Relaxed structures: Pm-3m Fe4N(111) on P-3c1 Mg4Nb2O9(0001)

1 cell of Fe4N(111) on 1 of Mg4Nb2O9(0001), with [1-10] along [11-20]; the film is strained by −4.1% and −4.1% in the plane and +4.5% along its normal. The learned potential PET-MAD placed the film on the substrate, for up to three pairs of terminations. DFT then relaxed up to 6 Å on each side of the interface, with the rest of the substrate held and the rest of the film rigid, and the same atoms of each slab alone.

The interface (24 Fe, 12 Mg, 6 N, 6 Nb and 27 O atoms), relaxed in r2SCAN+rVV10:
75
Lattice="5.1378 0 0 -2.5689 4.4495 0 0 0 48" pbc="T T F"
Mg -0.002 2.964 6.924
O 1.679 0.129 7.273
O 4.184 1.386 7.27
O 1.841 2.925 7.274
Nb 2.567 4.447 8.087
Mg 2.568 1.481 8.659
O 0.744 1.305 9.586
O -1.814 3.15 9.589
O 1.064 4.442 9.587
Mg -0.001 2.966 10.452
Nb 0 0 11.095
O -0.747 1.55 11.907
O 1.6 3.028 11.907
O -0.853 4.321 11.907
Mg 2.569 1.483 12.856
Mg 0 2.966 13.312
O 3.422 0.128 14.261
O 0.969 1.422 14.261
O 3.316 2.9 14.261
Nb 0 0 15.06
Mg 2.569 1.483 15.751
O 1.491 0 16.569
O -0.746 1.291 16.569
O 1.823 3.158 16.569
Mg 0 2.966 17.386
Nb 0 0 18.077
O 0.747 1.55 18.877
O -1.6 3.028 18.877
O 0.853 4.321 18.877
Mg 2.569 1.483 19.825
Mg 0 2.966 20.281
O 1.716 0.128 21.23
O 4.169 1.422 21.23
O 1.822 2.9 21.23
Nb 0 0 22.04
Mg 2.571 1.483 22.698
O 0.749 1.306 23.541
O -1.807 3.152 23.543
O 1.067 4.444 23.541
Mg 0.004 2.967 24.522
Nb -2.562 4.449 25.055
O -0.734 1.515 25.851
O 1.63 3.055 25.857
O -0.886 4.333 25.865
Mg 2.576 1.486 26.39
N 2.619 1.512 28.476
Fe 1.356 0.785 29.572
Fe 3.884 0.79 29.57
Fe 2.617 2.979 29.56
Fe 0.054 2.998 29.899
N 0.05 0.031 30.734
Fe 0.053 1.503 31.928
Fe 2.623 1.512 31.942
Fe -1.241 3.742 31.928
Fe 1.345 3.741 31.924
N 0.055 2.996 33.078
Fe 0.054 0.031 34.205
Fe 2.624 0.032 34.233
Fe -1.231 2.255 34.234
Fe 1.343 2.253 34.231
N 2.627 1.512 35.398
Fe 1.343 0.771 36.542
Fe 3.911 0.771 36.542
Fe 0.058 2.995 36.542
Fe 2.627 2.995 36.542
N 0.058 0.029 37.685
Fe 0.058 1.512 38.829
Fe 2.627 1.512 38.829
Fe -1.226 3.737 38.829
Fe 1.343 3.737 38.829
N 0.058 2.995 39.972
Fe 0.058 0.029 41.116
Fe 2.627 0.029 41.116
Fe -1.226 2.254 41.116
Fe 1.343 2.254 41.116

The strained slab of Pm-3m Fe4N(111) alone (24 Fe and 6 N atoms), relaxed in r2SCAN+rVV10:
30
Lattice="5.1378 0 0 -2.5689 4.4495 0 0 0 25.6" pbc="T T F"
N 2.633 1.516 6.468
Fe 1.368 0.788 7.542
Fe 2.631 2.974 7.542
Fe 3.888 0.791 7.551
Fe 0.067 2.997 7.911
N 0.061 0.034 8.713
Fe 0.064 1.505 9.905
Fe 2.635 1.514 9.902
Fe -1.231 3.746 9.905
Fe 1.356 3.744 9.904
N 0.064 2.998 11.056
Fe 0.061 0.034 12.182
Fe 2.631 0.036 12.207
Fe -1.225 2.257 12.207
Fe 1.351 2.256 12.205
N 2.633 1.515 13.372
Fe 1.349 0.773 14.515
Fe 3.918 0.773 14.515
Fe 0.065 2.998 14.515
Fe 2.633 2.998 14.515
N 0.065 0.032 15.659
Fe 0.064 1.515 16.802
Fe 2.633 1.515 16.802
Fe -1.22 3.74 16.802
Fe 1.349 3.74 16.802
N 0.065 2.998 17.946
Fe 0.065 0.032 19.09
Fe 2.633 0.032 19.09
Fe -1.22 2.257 19.09
Fe 1.349 2.257 19.09

The interface (24 Fe, 12 Mg, 6 N, 6 Nb and 27 O atoms), relaxed in r2SCAN+rVV10:
75
Lattice="5.1378 0 0 -2.5689 4.4495 0 0 0 48" pbc="T T F"
Mg -0.002 2.964 6.718
O 1.679 0.129 7.066
O 4.184 1.386 7.063
O 1.841 2.925 7.067
Nb 2.567 4.447 7.881
Mg 2.568 1.481 8.452
O 0.744 1.305 9.379
O -1.814 3.15 9.382
O 1.064 4.442 9.38
Mg -0.001 2.966 10.245
Nb 0 0 10.889
O -0.747 1.55 11.7
O 1.6 3.028 11.7
O -0.853 4.321 11.7
Mg 2.569 1.483 12.649
Mg 0 2.966 13.105
O 3.422 0.128 14.054
O 0.969 1.422 14.054
O 3.316 2.9 14.054
Nb 0 0 14.853
Mg 2.569 1.483 15.545
O 1.491 0 16.362
O -0.746 1.291 16.362
O 1.823 3.158 16.362
Mg 0 2.966 17.179
Nb 0 0 17.87
O 0.747 1.55 18.67
O -1.6 3.028 18.67
O 0.853 4.321 18.67
Mg 2.569 1.483 19.619
Mg 0 2.966 20.075
O 1.716 0.128 21.023
O 4.169 1.422 21.023
O 1.822 2.9 21.023
Nb 0.002 0.002 21.827
Mg 2.566 1.481 22.502
O 0.733 1.284 23.347
O -1.779 3.135 23.308
O 3.649 0.02 23.356
Mg 0.027 2.955 24.243
Nb 2.593 4.392 24.825
O 1.675 2.934 25.487
O -0.855 4.247 25.597
O -0.653 1.4 25.933
Mg 2.532 1.414 26.307
Fe -0.13 1.576 27.887
Fe -1.414 3.789 28.489
Fe 1.098 3.656 28.693
Fe 2.274 1.557 28.885
N 3.991 0.948 29.497
Fe 0.273 0.309 30.613
Fe -0.998 2.51 30.614
Fe 2.863 0.269 30.895
Fe 1.526 2.516 30.965
N -1.111 3.949 31.882
Fe 1.474 0.988 33.06
Fe 4.056 1.007 33.079
Fe 0.179 3.218 33.066
Fe 2.768 3.228 33.072
N 1.467 2.477 34.224
Fe 0.183 1.735 35.368
Fe 2.752 1.735 35.368
Fe -1.102 3.96 35.368
Fe 1.467 3.96 35.368
N 4.036 0.994 36.511
Fe 0.183 0.252 37.655
Fe 2.752 0.252 37.655
Fe -1.102 2.477 37.655
Fe 1.467 2.477 37.655
N -1.102 3.96 38.799
Fe 1.467 0.994 39.942
Fe 4.036 0.994 39.942
Fe 0.183 3.219 39.942
Fe 2.752 3.219 39.942
N 1.467 2.477 41.086

The strained slab of Pm-3m Fe4N(111) alone (24 Fe and 6 N atoms), relaxed in r2SCAN+rVV10:
30
Lattice="5.1378 0 0 -2.5689 4.4495 0 0 0 25.6" pbc="T T F"
Fe 3.824 0.713 6.451
Fe 0.061 3.095 6.452
Fe 2.466 3.085 6.542
Fe 1.267 0.811 6.594
N -1.276 2.279 7.528
Fe 0.006 1.539 8.728
Fe 2.598 1.536 8.755
Fe -1.264 3.746 8.756
Fe 1.297 3.76 8.815
N 1.29 0.799 9.9
Fe -1.279 2.282 11.027
Fe 0.007 0.058 11.061
Fe 2.574 0.058 11.062
Fe 1.29 2.281 11.062
N 1.287 3.768 12.228
Fe 1.287 0.802 13.372
Fe 3.856 0.802 13.372
Fe 0.003 3.027 13.372
Fe 2.572 3.027 13.372
N -1.282 2.285 14.515
Fe 0.003 1.544 15.659
Fe 2.572 1.544 15.659
Fe -1.282 3.768 15.659
Fe 1.287 3.768 15.659
N 1.287 0.802 16.802
Fe 0.003 0.06 17.946
Fe 2.572 0.06 17.946
Fe -1.282 2.285 17.946
Fe 1.287 2.285 17.946
N 1.287 3.768 19.09
